Relaxed structures: In0.1875Al0.125Ga0.6875As/In0.6875Ga0.3125As0.125P0.875 on GaAs(001)

Each layer is strained to the substrate's lattice, and an alloy is one quasirandom cell.

A superlattice of the two layers (Al2As26Ga23In23P22), relaxed in r2SCAN:
96
Lattice="7.9917 0 0 0 7.9917 0 0 0 35.1131" pbc="T T T"
In 0.03 0.017 0.803
In 3.967 0.021 0.791
Ga 0.026 3.984 0.768
Ga 3.966 3.977 0.796
As 1.976 3.991 2.239
As 6.011 3.969 2.184
As 5.991 0.01 2.388
As 2.001 7.99 2.447
Ga 6.012 2.047 3.707
Ga 1.975 2.051 3.732
Ga 1.979 5.934 3.726
Ga 6.011 5.932 3.673
As 4 2.099 5.078
As 4.008 5.887 5.065
As 7.983 2.003 5.167
As 7.977 5.98 5.151
Ga 4 3.997 6.567
Ga 7.987 3.996 6.567
In 3.998 7.985 6.58
Al 7.986 7.982 6.589
As 1.998 3.986 7.966
As 5.994 3.994 7.973
As 1.901 7.985 8.106
As 6.086 7.989 8.112
Al 1.982 2.039 9.441
Ga 6.007 2.048 9.446
Ga 1.984 5.934 9.438
Ga 6.006 5.94 9.442
As 3.994 2.088 10.826
As 3.996 5.903 10.824
As 0 2.107 10.858
As 7.99 5.885 10.853
Ga 4 3.998 12.341
Ga 7.986 3.999 12.373
In 4.003 7.99 12.354
In 7.985 7.988 12.355
As 2.003 4 13.773
As 5.988 4.006 13.793
As 1.998 7.989 13.962
As 5.994 7.981 13.986
Ga 1.997 2.047 15.255
Ga 5.995 2.047 15.272
Ga 1.999 5.947 15.269
Ga 5.995 5.944 15.313
As 3.988 2.051 16.644
As 0.008 2.038 16.657
As 3.973 5.947 16.684
As 0.026 5.957 16.694
In 3.968 0.022 18.235
In 0.033 0.02 18.281
In 0.037 3.978 18.362
In 3.962 3.978 18.361
P 5.973 7.99 19.731
P 2.027 0.094 19.844
P 5.993 4.005 19.825
P 2.001 3.903 19.954
Ga 2.022 1.955 21.3
In 5.966 1.969 21.283
In 2.022 6.036 21.333
In 5.966 6.032 21.3
P 0.092 1.892 22.655
P 3.903 1.988 22.761
P 7.972 6.115 22.798
P 4.012 6.008 22.893
Ga 7.991 0.057 24.129
In 0.027 3.958 24.097
Ga 3.956 3.963 24.121
Ga 3.995 0.042 24.153
P 1.988 0.021 25.417
P 6.002 0.12 25.484
P 2.087 3.988 25.519
As 5.902 3.889 25.59
Ga 5.982 1.926 27.023
In 2.018 1.969 27.004
In 1.979 6.032 26.959
In 6.014 6.072 27.002
P 4.094 1.939 28.437
P 7.902 1.965 28.401
P 0.024 6.021 28.53
As 3.972 6.037 28.576
In 0.014 0.043 30.049
In 3.998 3.903 30.008
In 0.001 3.951 29.958
In 3.987 0.084 30.136
P 1.986 3.867 31.531
P 6.009 3.982 31.483
P 6.019 0.009 31.596
P 1.978 0.131 31.662
Ga 1.986 2.054 33.041
In 1.998 5.947 32.981
In 5.994 5.946 33.035
In 6.008 2.042 33.061
P 0.107 2.096 34.474
P 3.893 2.102 34.459
P 0.016 5.898 34.532
P 3.98 5.89 34.539
